Relaxed crystal structures

TaFe2 (Fd-3m), relaxed in r2SCAN:
{"group": "Fd-3m", "origin": 2, "cell": {"a": 6.854}, "sites": [["Ta", "8a", 0.125, 0.125, 0.125], ["Fe", "16d", 0.5, 0.5, 0.5]]}

FeIr (P63/mmc), relaxed in r2SCAN:
{"group": "P6_3/mmc", "cell": {"a": 2.699, "c": 8.435}, "sites": [["Fe", "2a", 0, 0, 0], ["Ir", "2c", "1/3", "2/3", 0.25]]}

FeN (P42/mnm), relaxed in r2SCAN:
{"group": "P4_2/mnm", "cell": {"a": 5.439, "c": 3.13}, "sites": [["Fe", "4g", 0.3287, 0.6713, 0], ["N", "4f", 0.3121, 0.3121, 0]]}

FeRu (P63/mmc), relaxed in r2SCAN:
{"group": "P6_3/mmc", "cell": {"a": 2.717, "c": 8.116}, "sites": [["Fe", "2a", 0, 0, 0], ["Ru", "2c", "1/3", "2/3", 0.25]]}

YFe (I41/amd), relaxed in r2SCAN:
{"group": "I4_1/amd", "origin": 2, "cell": {"a": 4.022, "c": 21.895}, "sites": [["Y", "8e", 0, 0.25, 0.1768], ["Fe", "8e", 0, 0.25, 0.0298]]}

ThFe (I41/amd), relaxed in r2SCAN:
{"group": "I4_1/amd", "origin": 2, "cell": {"a": 4.055, "c": 21.885}, "sites": [["Th", "8e", 0, 0.25, 0.1796], ["Fe", "8e", 0, 0.25, 0.0318]]}

Fe4N3 (P-43m), relaxed in r2SCAN:
{"group": "P-43m", "cell": {"a": 4.234}, "sites": [["Fe", "4e", 0.2345, 0.2345, 0.2345], ["N", "3c", 0, 0.5, 0.5]]}

FeN (P42/mmc), relaxed in r2SCAN:
{"group": "P4_2/mmc", "cell": {"a": 2.832, "c": 5.145}, "sites": [["Fe", "2c", 0, 0.5, 0], ["N", "2e", 0, 0, 0.25]]}

FeN (P42/mmc), relaxed in r2SCAN:
{"group": "P4_2/mmc", "cell": {"a": 3.038, "c": 14.048}, "sites": [["Fe", "2c", 0, 0.5, 0], ["Fe", "4i", 0, 0.5, 0.3319], ["N", "4g", 0, 0, 0.0878], ["N", "2f", 0.5, 0.5, 0.25]]}

Fe2CN (P-42m), relaxed in r2SCAN:
{"group": "P-42m", "cell": {"a": 4.134, "c": 5.005}, "sites": [["Fe", "4n", 0.2227, 0.2227, 0.2476], ["C", "2e", 0.5, 0, 0], ["N", "2f", 0.5, 0, 0.5]]}
